Relaxed structures from a DFT study of Ge on Si's site at the coherent twin boundary on (111) in SiC (F-43m)

They can include metastable forms and reference structures, such as a clean host or a free molecule. Learned potentials proposed many of the starting structures, and made any amorphous part.

A guest at one site (C168GeSi167), relaxed in r2SCAN:
336
Lattice="9.2414 -5.3355 0 0 10.671 0 0 0 35.2273" pbc="T T T"
C 4.621 -2.668 1.878
C 7.701 -2.668 1.878
C 0 0 1.878
C 3.081 0 1.878
C 6.161 0 1.878
C 1.54 2.667 1.878
C 4.621 2.667 1.878
C 7.701 2.667 1.878
C 0 5.335 1.878
C 3.081 5.335 1.878
C 6.161 5.335 1.878
C 1.54 8.003 1.878
Si 6.161 -3.557 2.505
Si 1.54 -0.89 2.505
Si 4.621 -0.89 2.505
Si 7.701 -0.89 2.505
Si 0 1.778 2.505
Si 3.081 1.778 2.505
Si 6.161 1.778 2.505
Si 1.54 4.446 2.505
Si 4.621 4.446 2.505
Si 7.701 4.446 2.505
Si 0 7.114 2.505
Si 3.081 7.114 2.505
C 6.161 -3.558 4.392
C 1.541 -0.89 4.392
C 4.621 -0.89 4.392
C 7.702 -0.89 4.392
C 0 1.778 4.392
C 3.081 1.778 4.392
C 6.161 1.778 4.392
C 1.54 4.446 4.392
C 4.621 4.446 4.392
C 7.701 4.446 4.392
C 0 7.113 4.392
C 3.081 7.113 4.392
Si 7.701 -4.447 5.019
Si 3.081 -1.779 5.019
Si 6.161 -1.779 5.019
Si 1.541 0.889 5.019
Si 4.621 0.888 5.019
Si 7.701 0.889 5.019
Si 0 3.557 5.019
Si 3.081 3.557 5.019
Si 6.161 3.556 5.019
Si 1.541 6.224 5.019
Si 4.621 6.224 5.019
Si 0 8.892 5.019
C 7.702 -4.447 6.906
C 3.081 -1.779 6.906
C 6.162 -1.779 6.905
C 1.541 0.889 6.906
C 4.621 0.888 6.905
C 7.701 0.889 6.905
C 0 3.557 6.906
C 3.081 3.557 6.905
C 6.161 3.556 6.906
C 1.541 6.224 6.905
C 4.621 6.224 6.905
C 0.001 8.892 6.906
Si 4.622 -2.669 7.537
Si 7.702 -2.668 7.538
Si 0.001 -0.001 7.538
Si 3.081 -0.001 7.538
Si 6.161 -0.001 7.538
Si 1.541 2.667 7.538
Si 4.62 2.667 7.537
Si 7.702 2.667 7.538
Si 0.001 5.336 7.537
Si 3.081 5.335 7.538
Si 6.161 5.335 7.538
Si 1.541 8.003 7.538
C 4.624 -2.67 9.428
C 7.703 -2.668 9.43
C 0.001 -0.001 9.431
C 3.081 -0.001 9.43
C 6.162 -0.001 9.431
C 1.54 2.667 9.43
C 4.619 2.666 9.428
C 7.702 2.668 9.43
C 0.001 5.338 9.428
C 3.081 5.335 9.431
C 6.162 5.334 9.43
C 1.541 8.003 9.43
Si 7.702 -4.447 10.056
Si 3.084 -1.781 10.053
Si 6.163 -1.779 10.056
Si 1.541 0.889 10.056
Si 4.621 0.888 10.056
Si 7.702 0.89 10.056
Si 0.001 3.56 10.053
Si 3.08 3.556 10.056
Si 6.159 3.554 10.053
Si 1.541 6.225 10.056
Si 4.622 6.223 10.056
Si 0.001 8.892 10.056
C 7.703 -4.447 11.944
C 3.088 -1.783 11.936
C 6.164 -1.78 11.944
C 1.54 0.888 11.944
C 4.62 0.887 11.944
C 7.702 0.891 11.944
C 0.001 3.564 11.936
C 3.079 3.556 11.944
C 6.155 3.552 11.936
C 1.542 6.226 11.944
C 4.623 6.223 11.944
C 0.001 8.893 11.944
Si 6.163 -3.558 12.573
Si 1.551 -0.895 12.562
Si 4.624 -0.891 12.572
Si 7.702 -0.887 12.572
Si 0.001 1.789 12.562
Si 3.08 1.777 12.573
Si 6.159 1.777 12.572
Si 1.541 4.449 12.572
Si 4.619 4.444 12.572
Si 7.692 4.44 12.562
Si 0.001 7.115 12.573
Si 3.084 7.112 12.572
C 1.597 -0.922 14.438
C 0.001 1.843 14.438
C 7.646 4.414 14.438
C 6.164 -3.559 14.461
C 4.631 -0.893 14.46
C 7.701 -0.88 14.46
C 3.079 1.777 14.461
C 6.155 1.772 14.46
C 4.613 4.443 14.46
C 1.543 4.456 14.46
C 0.001 7.116 14.461
C 3.089 7.107 14.46
Si 4.624 -2.67 15.09
Si 7.697 -2.654 15.088
Ge 0.001 0 15.09
Si 3.096 -0.003 15.088
Si 6.162 0 15.089
Si 1.546 2.682 15.088
Si 4.619 2.666 15.09
Si 7.692 2.656 15.088
Si 0.001 5.338 15.09
Si 3.082 5.335 15.089
Si 6.147 5.332 15.088
Si 1.551 7.992 15.088
C 4.622 -2.668 16.978
C 7.702 -2.668 16.978
C 0.001 0 17.048
C 3.081 0 16.978
C 6.162 0 16.978
C 1.541 2.667 16.978
C 4.622 2.668 16.978
C 7.703 2.668 16.978
C 0.001 5.335 16.978
C 3.082 5.335 16.978
C 6.162 5.336 16.978
C 1.541 8.003 16.978
Si 7.696 -4.443 17.621
Si 3.081 -1.779 17.606
Si 6.162 -1.779 17.607
Si 1.547 0.893 17.621
Si 4.622 0.889 17.607
Si 7.702 0.889 17.607
Si 0.001 3.557 17.606
Si 3.082 3.557 17.607
Si 6.162 3.557 17.606
Si 1.541 6.224 17.607
Si 4.621 6.225 17.607
Si 0.001 8.886 17.621
C 7.698 -4.444 19.505
C 3.081 -1.778 19.495
C 6.161 -1.778 19.495
C 1.546 0.892 19.505
C 4.622 0.89 19.495
C 7.703 0.889 19.495
C 0.001 3.557 19.495
C 3.082 3.557 19.495
C 6.162 3.557 19.495
C 1.541 6.224 19.495
C 4.621 6.225 19.495
C 0.001 8.887 19.505
Si 6.159 -3.555 20.128
Si 1.542 -0.89 20.126
Si 4.621 -0.889 20.123
Si 7.702 -0.89 20.123
Si 0.001 1.779 20.126
Si 3.084 1.78 20.128
Si 6.163 1.779 20.123
Si 1.542 4.446 20.123
Si 4.622 4.447 20.123
Si 7.702 4.446 20.126
Si 0.001 7.111 20.128
Si 3.081 7.114 20.123
C 6.16 -3.556 22.014
C 1.542 -0.889 22.013
C 4.621 -0.889 22.01
C 7.702 -0.889 22.01
C 0.001 1.779 22.013
C 3.083 1.78 22.014
C 6.162 1.779 22.01
C 1.541 4.446 22.01
C 4.622 4.447 22.01
C 7.702 4.446 22.013
C 0.001 7.112 22.014
C 3.081 7.114 22.01
Si 4.62 -2.667 22.639
Si 7.702 -2.667 22.639
Si 0.001 0 22.639
Si 3.082 0.001 22.639
Si 6.162 0 22.638
Si 1.542 2.668 22.639
Si 4.623 2.669 22.639
Si 7.702 2.667 22.639
Si 0.001 5.334 22.639
Si 3.081 5.336 22.638
Si 6.161 5.336 22.639
Si 1.541 8.003 22.639
C 4.621 -2.667 24.525
C 7.702 -2.667 24.525
C 0.001 0 24.525
C 3.081 0 24.525
C 6.162 0 24.524
C 1.541 2.668 24.525
C 4.622 2.668 24.525
C 7.702 2.668 24.525
C 0.001 5.335 24.525
C 3.081 5.336 24.524
C 6.161 5.336 24.525
C 1.541 8.003 24.525
Si 7.702 -4.446 25.157
Si 3.081 -1.778 25.158
Si 6.161 -1.778 25.157
Si 1.541 0.89 25.157
Si 4.622 0.89 25.157
Si 7.702 0.889 25.157
Si 0.001 3.557 25.158
Si 3.081 3.557 25.157
Si 6.162 3.557 25.158
Si 1.541 6.225 25.157
Si 4.621 6.225 25.157
Si 0.001 8.893 25.157
C 7.701 -4.446 27.049
C 3.081 -1.778 27.05
C 6.161 -1.778 27.049
C 1.541 0.889 27.049
C 4.621 0.889 27.049
C 7.702 0.889 27.049
C 0 3.557 27.05
C 3.081 3.557 27.049
C 6.161 3.557 27.05
C 1.541 6.225 27.049
C 4.621 6.225 27.049
C 0 8.893 27.049
Si 4.621 -2.668 27.675
Si 7.701 -2.668 27.675
Si 0 0 27.675
Si 3.081 0 27.675
Si 6.161 0 27.675
Si 1.541 2.668 27.675
Si 4.621 2.668 27.675
Si 7.702 2.668 27.675
Si 0 5.336 27.675
Si 3.081 5.336 27.675
Si 6.161 5.336 27.675
Si 1.541 8.003 27.675
C 4.621 -2.668 29.561
C 7.701 -2.668 29.562
C 0 0 29.561
C 3.081 0 29.562
C 6.161 0 29.561
C 1.54 2.668 29.562
C 4.621 2.668 29.561
C 7.701 2.668 29.562
C 0 5.336 29.561
C 3.081 5.336 29.561
C 6.161 5.336 29.562
C 1.54 8.003 29.562
Si 6.161 -3.557 30.189
Si 1.54 -0.889 30.189
Si 4.621 -0.889 30.189
Si 7.701 -0.889 30.189
Si 0 1.779 30.189
Si 3.081 1.779 30.189
Si 6.161 1.778 30.189
Si 1.54 4.446 30.189
Si 4.621 4.446 30.189
Si 7.701 4.446 30.189
Si 0 7.114 30.189
Si 3.081 7.114 30.189
C 6.161 -3.557 32.076
C 1.54 -0.889 32.076
C 4.621 -0.889 32.076
C 7.701 -0.889 32.076
C 0 1.778 32.076
C 3.081 1.778 32.076
C 6.161 1.778 32.076
C 1.54 4.446 32.076
C 4.621 4.446 32.076
C 7.701 4.446 32.076
C 0 7.114 32.076
C 3.081 7.114 32.076
Si 7.701 -4.446 32.704
Si 3.081 -1.779 32.704
Si 6.161 -1.779 32.704
Si 1.54 0.889 32.704
Si 4.621 0.889 32.704
Si 7.701 0.889 32.704
Si 0 3.557 32.704
Si 3.081 3.557 32.704
Si 6.161 3.557 32.704
Si 1.54 6.225 32.704
Si 4.621 6.225 32.704
Si 0 8.892 32.704
C 7.701 -4.447 34.591
C 3.081 -1.779 34.591
C 6.161 -1.779 34.591
C 1.54 0.889 34.591
C 4.621 0.889 34.591
C 7.701 0.889 34.591
C 0 3.557 34.591
C 3.081 3.557 34.591
C 6.161 3.557 34.591
C 1.54 6.225 34.591
C 4.621 6.224 34.591
C 0 8.892 34.591
Si 4.621 -2.668 35.218
Si 7.701 -2.668 35.218
Si 0 0 35.218
Si 3.081 0 35.218
Si 6.161 0 35.218
Si 1.54 2.667 35.218
Si 4.621 2.667 35.218
Si 7.701 2.667 35.218
Si 0 5.335 35.218
Si 3.081 5.335 35.218
Si 6.161 5.335 35.218
Si 1.54 8.003 35.218

A guest at one site (C168GeSi167), relaxed in r2SCAN:
336
Lattice="9.2414 -5.3355 0 0 10.671 0 0 0 35.2273" pbc="T T T"
C 4.62 -2.668 1.879
C 7.701 -2.668 1.879
C -0.001 0 1.949
C 3.08 0 1.879
C 6.16 0 1.879
C 1.539 2.668 1.879
C 4.62 2.668 1.879
C 7.701 2.668 1.879
C -0.001 5.336 1.879
C 3.08 5.336 1.879
C 6.161 5.336 1.879
C 1.54 8.004 1.879
Si 6.161 -3.557 2.508
Si 1.546 -0.892 2.522
Si 4.62 -0.889 2.508
Si 7.701 -0.889 2.508
Si -0.001 1.786 2.522
Si 3.08 1.779 2.508
Si 6.16 1.779 2.508
Si 1.54 4.447 2.508
Si 4.62 4.446 2.508
Si 7.695 4.443 2.522
Si -0.001 7.114 2.508
Si 3.08 7.114 2.508
C 6.161 -3.557 4.396
C 1.544 -0.892 4.406
C 4.621 -0.89 4.396
C 7.701 -0.888 4.396
C 0 1.784 4.406
C 3.08 1.779 4.396
C 6.16 1.779 4.396
C 1.54 4.447 4.396
C 4.62 4.446 4.396
C 7.696 4.444 4.406
C 0 7.115 4.396
C 3.081 7.114 4.396
Si 7.7 -4.446 5.027
Si 3.083 -1.78 5.028
Si 6.161 -1.778 5.024
Si 1.541 0.89 5.027
Si 4.62 0.889 5.024
Si 7.701 0.89 5.024
Si 0 3.56 5.028
Si 3.08 3.557 5.024
Si 6.158 3.556 5.028
Si 1.54 6.225 5.024
Si 4.621 6.224 5.024
Si 0 8.892 5.027
C 7.701 -4.446 6.913
C 3.082 -1.779 6.914
C 6.161 -1.778 6.911
C 1.54 0.89 6.913
C 4.62 0.889 6.911
C 7.701 0.89 6.911
C 0 3.559 6.914
C 3.08 3.557 6.911
C 6.159 3.556 6.914
C 1.54 6.225 6.911
C 4.621 6.225 6.911
C 0 8.892 6.913
Si 4.622 -2.668 7.544
Si 7.701 -2.667 7.544
Si 0 0 7.544
Si 3.081 0 7.544
Si 6.161 0 7.543
Si 1.54 2.668 7.544
Si 4.619 2.667 7.544
Si 7.7 2.668 7.544
Si 0 5.337 7.544
Si 3.08 5.336 7.543
Si 6.16 5.335 7.544
Si 1.541 8.003 7.544
C 4.621 -2.668 9.436
C 7.701 -2.667 9.436
C 0 0 9.436
C 3.081 0 9.436
C 6.161 0 9.436
C 1.54 2.668 9.436
C 4.62 2.668 9.436
C 7.701 2.668 9.436
C 0 5.336 9.436
C 3.081 5.336 9.436
C 6.161 5.336 9.436
C 1.541 8.003 9.436
Si 7.701 -4.446 10.062
Si 3.081 -1.779 10.062
Si 6.161 -1.778 10.062
Si 1.54 0.889 10.062
Si 4.621 0.889 10.062
Si 7.701 0.889 10.062
Si 0 3.558 10.062
Si 3.08 3.557 10.062
Si 6.161 3.557 10.062
Si 1.54 6.225 10.062
Si 4.621 6.225 10.062
Si 0 8.893 10.062
C 7.701 -4.446 11.948
C 3.081 -1.778 11.948
C 6.161 -1.778 11.948
C 1.541 0.889 11.948
C 4.621 0.889 11.948
C 7.701 0.889 11.948
C 0 3.557 11.948
C 3.081 3.557 11.948
C 6.161 3.557 11.948
C 1.541 6.225 11.948
C 4.621 6.225 11.948
C 0 8.893 11.948
Si 6.161 -3.557 12.576
Si 1.541 -0.889 12.576
Si 4.621 -0.889 12.576
Si 7.701 -0.889 12.576
Si 0 1.779 12.576
Si 3.081 1.779 12.576
Si 6.161 1.779 12.576
Si 1.54 4.446 12.576
Si 4.621 4.446 12.576
Si 7.701 4.446 12.576
Si 0 7.114 12.576
Si 3.081 7.114 12.576
C 6.161 -3.557 14.463
C 1.541 -0.889 14.463
C 4.621 -0.889 14.463
C 7.701 -0.889 14.463
C 0 1.779 14.463
C 3.081 1.779 14.463
C 6.161 1.779 14.463
C 1.541 4.447 14.463
C 4.621 4.447 14.463
C 7.701 4.447 14.463
C 0 7.114 14.463
C 3.081 7.114 14.463
Si 4.621 -2.667 15.09
Si 7.701 -2.667 15.09
Si 0 0 15.09
Si 3.081 0 15.09
Si 6.161 0 15.09
Si 1.541 2.668 15.09
Si 4.621 2.668 15.09
Si 7.701 2.668 15.09
Si 0 5.336 15.09
Si 3.081 5.336 15.09
Si 6.161 5.336 15.09
Si 1.541 8.004 15.09
C 4.621 -2.667 16.977
C 7.701 -2.667 16.977
C 0 0 16.977
C 3.081 0 16.977
C 6.161 0 16.977
C 1.541 2.668 16.977
C 4.621 2.668 16.977
C 7.701 2.668 16.977
C 0 5.336 16.977
C 3.081 5.336 16.977
C 6.161 5.336 16.977
C 1.541 8.004 16.977
Si 7.701 -4.446 17.605
Si 3.081 -1.778 17.605
Si 6.161 -1.778 17.605
Si 1.541 0.89 17.605
Si 4.621 0.89 17.605
Si 7.701 0.89 17.605
Si 0 3.557 17.605
Si 3.081 3.557 17.605
Si 6.161 3.557 17.605
Si 1.541 6.225 17.605
Si 4.621 6.225 17.605
Si 0 8.893 17.605
C 7.701 -4.446 19.492
C 3.081 -1.778 19.492
C 6.161 -1.778 19.492
C 1.54 0.89 19.492
C 4.621 0.89 19.492
C 7.701 0.89 19.492
C 0 3.558 19.492
C 3.081 3.558 19.492
C 6.161 3.558 19.492
C 1.54 6.225 19.492
C 4.621 6.225 19.492
C 0 8.893 19.492
Si 6.161 -3.556 20.119
Si 1.54 -0.889 20.119
Si 4.621 -0.889 20.119
Si 7.701 -0.889 20.119
Si 0 1.779 20.119
Si 3.081 1.779 20.119
Si 6.161 1.779 20.119
Si 1.54 4.447 20.119
Si 4.621 4.447 20.119
Si 7.701 4.447 20.119
Si 0 7.115 20.119
Si 3.081 7.115 20.119
C 6.161 -3.556 22.006
C 1.54 -0.889 22.006
C 4.621 -0.889 22.006
C 7.701 -0.889 22.006
C 0 1.779 22.006
C 3.081 1.779 22.006
C 6.161 1.779 22.006
C 1.54 4.447 22.006
C 4.621 4.447 22.006
C 7.701 4.447 22.006
C 0 7.115 22.006
C 3.08 7.115 22.006
Si 4.621 -2.667 22.633
Si 7.701 -2.667 22.633
Si 0 0.001 22.633
Si 3.08 0.001 22.633
Si 6.161 0.001 22.633
Si 1.54 2.668 22.633
Si 4.621 2.668 22.633
Si 7.701 2.668 22.633
Si 0 5.336 22.633
Si 3.08 5.336 22.633
Si 6.161 5.336 22.633
Si 1.54 8.004 22.633
C 4.62 -2.667 24.52
C 7.701 -2.667 24.52
C 0 0.001 24.52
C 3.08 0.001 24.52
C 6.161 0.001 24.52
C 1.54 2.668 24.52
C 4.621 2.668 24.52
C 7.701 2.668 24.52
C 0 5.336 24.52
C 3.08 5.336 24.52
C 6.161 5.336 24.52
C 1.54 8.004 24.52
Si 7.701 -4.446 25.152
Si 3.08 -1.778 25.151
Si 6.161 -1.778 25.152
Si 1.54 0.89 25.152
Si 4.621 0.89 25.152
Si 7.701 0.89 25.152
Si 0 3.557 25.151
Si 3.08 3.558 25.152
Si 6.161 3.558 25.151
Si 1.54 6.225 25.152
Si 4.62 6.225 25.152
Si 0 8.893 25.152
C 7.701 -4.446 27.044
C 3.079 -1.778 27.043
C 6.16 -1.778 27.044
C 1.54 0.89 27.044
C 4.62 0.89 27.044
C 7.701 0.89 27.044
C 0 3.557 27.043
C 3.08 3.558 27.044
C 6.161 3.558 27.043
C 1.54 6.225 27.044
C 4.62 6.226 27.044
C 0 8.893 27.044
Si 4.619 -2.667 27.669
Si 7.701 -2.667 27.67
Si 0 0.001 27.67
Si 3.08 0.001 27.67
Si 6.16 0.001 27.67
Si 1.54 2.668 27.67
Si 4.621 2.669 27.669
Si 7.701 2.668 27.67
Si 0 5.335 27.669
Si 3.08 5.336 27.67
Si 6.161 5.336 27.67
Si 1.54 8.004 27.67
C 4.618 -2.666 29.555
C 7.7 -2.668 29.556
C -0.001 0.001 29.557
C 3.08 0.001 29.556
C 6.16 0.001 29.557
C 1.54 2.668 29.556
C 4.622 2.67 29.555
C 7.701 2.668 29.556
C -0.001 5.333 29.555
C 3.08 5.336 29.557
C 6.16 5.337 29.556
C 1.539 8.004 29.556
Si 6.157 -3.555 30.181
Si 1.539 -0.889 30.185
Si 4.619 -0.888 30.185
Si 7.7 -0.89 30.185
Si -0.001 1.779 30.185
Si 3.083 1.781 30.181
Si 6.161 1.779 30.185
Si 1.54 4.446 30.185
Si 4.621 4.447 30.185
Si 7.701 4.447 30.185
Si -0.001 7.111 30.181
Si 3.079 7.115 30.185
C 6.153 -3.553 32.065
C 1.539 -0.888 32.073
C 4.618 -0.887 32.073
C 7.7 -0.891 32.073
C -0.001 1.778 32.073
C 3.087 1.783 32.065
C 6.162 1.78 32.073
C 1.54 4.445 32.073
C 4.622 4.448 32.073
C 7.701 4.447 32.073
C -0.001 7.107 32.065
C 3.078 7.115 32.073
Si 7.691 -4.44 32.69
Si 3.079 -1.777 32.702
Si 6.158 -1.777 32.7
Si 1.549 0.895 32.69
Si 4.623 0.891 32.7
Si 7.701 0.887 32.7
Si -0.001 3.556 32.702
Si 3.083 3.559 32.7
Si 6.161 3.558 32.702
Si 1.539 6.222 32.7
Si 4.617 6.227 32.7
Si -0.001 8.882 32.69
C 7.644 -4.413 34.566
C 3.078 -1.777 34.59
C 6.153 -1.772 34.589
C 1.596 0.922 34.567
C 4.629 0.893 34.589
C 7.699 0.88 34.589
C -0.001 3.555 34.59
C 3.087 3.564 34.589
C 6.163 3.559 34.59
C 1.541 6.216 34.589
C 4.611 6.228 34.589
C -0.001 8.828 34.566
Si 4.617 -2.666 35.218
Si 7.691 -2.656 35.217
Ge -0.001 0 35.218
Si 3.095 0.003 35.217
Si 6.16 0 35.218
Si 1.55 2.679 35.217
Si 4.623 2.67 35.218
Si 7.696 2.654 35.217
Si -0.001 5.333 35.218
Si 3.08 5.336 35.218
Si 6.146 5.339 35.217
Si 1.544 7.989 35.217
